Relaxed structures: Fm-3m BaF2(110) on Fm-3m LiI(100)

2 cells of BaF2(110) on 3 of LiI(100), with [1-10] along [011]; the film is strained by +2.9% and −3.0% in the plane and −0.1% along its normal. The learned potential PET-MAD placed the film on the substrate, for up to three pairs of terminations. DFT then relaxed up to 6 Å on each side of the interface, with the rest of the substrate held and the rest of the film rigid, and the same atoms of each slab alone.

The interface (18 Ba, 36 F, 21 I and 21 Li atoms), relaxed in r2SCAN+rVV10:
96
Lattice="4.2215 0 0 0 12.6645 0 0 0 51.84" pbc="T T F"
I 2.116 2.107 6.665
I 2.116 6.328 6.665
I 2.116 10.55 6.665
Li 0.005 0.001 6.93
Li 0.005 4.223 6.93
Li 0.005 8.444 6.93
Li 2.124 2.118 9.593
Li 2.124 6.339 9.593
Li 2.124 10.561 9.593
I 0.003 4.219 9.725
I 0.003 8.441 9.725
I 0.003 12.662 9.725
Li 0 0 12.643
I 2.111 2.111 12.643
Li 0 4.221 12.643
I 2.111 6.332 12.643
Li 0 8.443 12.643
I 2.111 10.554 12.643
I 0 0 15.628
Li 2.111 2.111 15.628
I 0 4.221 15.628
Li 2.111 6.332 15.628
I 0 8.443 15.628
Li 2.111 10.554 15.628
Li 0 0 18.613
I 2.111 2.111 18.613
Li 0 4.221 18.613
I 2.111 6.332 18.613
Li 0 8.443 18.613
I 2.111 10.554 18.613
Li 2.105 6.163 21.478
Li 2.118 10.732 21.525
Li 2.109 2.12 21.592
I 4.214 4.247 21.62
I 0.002 8.41 21.594
I 0.004 12.661 21.55
Li 0.062 8.812 24.232
I 2.073 2.059 24.569
I 2.178 10.653 24.72
I 2.065 6.533 25.029
Li 4.178 0.656 25.733
Li 4.181 6.054 26.667
F 4.186 1.267 27.53
F 4.184 4.556 27.747
Ba 2.074 2.943 27.782
F 4.19 7.459 27.845
Ba 2.082 9.129 27.836
F 4.195 10.558 27.985
Ba 4.191 12.339 29.842
F 2.079 1.349 29.851
F 2.078 4.418 29.97
F 2.079 7.615 30.018
F 2.081 10.763 29.98
Ba 4.19 6.031 30.052
F 4.19 1.233 32.092
Ba 2.079 2.823 32.139
Ba 2.079 9.232 32.149
F 4.191 10.836 32.117
F 4.19 4.431 32.159
F 4.19 7.606 32.166
F 2.078 1.294 34.32
F 2.08 4.427 34.321
Ba 4.19 6.027 34.32
F 2.078 7.627 34.32
F 2.08 10.759 34.321
Ba 4.19 12.359 34.32
F 4.191 1.261 36.496
Ba 2.079 2.861 36.495
F 4.189 4.46 36.495
F 4.191 7.593 36.496
Ba 2.079 9.193 36.495
F 4.189 10.793 36.495
F 2.078 1.294 38.67
F 2.08 4.427 38.671
Ba 4.19 6.027 38.671
F 2.078 7.627 38.67
F 2.08 10.759 38.671
Ba 4.19 12.359 38.671
Ba 2.078 2.861 40.831
Ba 2.078 9.193 40.831
F 4.19 1.246 40.867
F 4.19 4.474 40.867
F 4.19 7.579 40.867
F 4.19 10.807 40.867
F 2.078 1.313 43.025
F 2.08 4.41 43.023
F 2.078 7.645 43.025
F 2.08 10.743 43.023
Ba 4.188 6.027 43.118
Ba 4.188 12.36 43.118
Ba 2.079 2.86 45.086
Ba 2.079 9.192 45.086
F 4.193 1.37 45.195
F 4.191 4.35 45.185
F 4.193 7.702 45.195
F 4.191 10.682 45.185

The strained slab of Fm-3m BaF2(110) alone (18 Ba and 36 F atoms), relaxed in r2SCAN+rVV10:
54
Lattice="4.2215 0 0 0 12.6645 0 0 0 30.72" pbc="T T F"
F 4.193 1.376 6.659
F 4.19 4.355 6.667
F 4.194 7.71 6.66
F 4.193 10.689 6.674
Ba 2.078 2.866 6.769
Ba 2.08 9.198 6.772
Ba 4.189 6.033 8.736
Ba 4.187 12.367 8.735
F 2.078 1.318 8.832
F 2.08 4.418 8.831
F 2.079 7.646 8.83
F 2.081 10.75 8.834
F 4.189 1.254 10.993
Ba 2.078 2.868 11.026
F 4.19 4.481 10.992
F 4.19 7.587 10.993
Ba 2.077 9.201 11.028
F 4.19 10.812 10.993
F 2.078 1.3 13.187
F 2.08 4.433 13.187
Ba 4.19 6.033 13.187
F 2.078 7.633 13.187
F 2.08 10.766 13.187
Ba 4.19 12.365 13.187
F 4.191 1.267 15.363
Ba 2.079 2.867 15.362
F 4.189 4.466 15.362
F 4.191 7.6 15.363
Ba 2.079 9.199 15.362
F 4.189 10.799 15.362
F 2.078 1.3 17.537
F 2.08 4.433 17.538
Ba 4.19 6.033 17.537
F 2.078 7.633 17.537
F 2.08 10.766 17.538
Ba 4.19 12.365 17.537
F 4.19 1.253 19.733
Ba 2.078 2.867 19.698
F 4.19 4.481 19.734
F 4.19 7.585 19.733
Ba 2.078 9.199 19.698
F 4.19 10.813 19.734
F 2.078 1.319 21.891
F 2.08 4.417 21.89
F 2.078 7.651 21.891
F 2.08 10.749 21.89
Ba 4.188 6.034 21.984
Ba 4.188 12.366 21.984
Ba 2.079 2.866 23.953
Ba 2.079 9.198 23.953
F 4.193 1.376 24.061
F 4.191 4.356 24.051
F 4.193 7.709 24.061
F 4.191 10.688 24.051
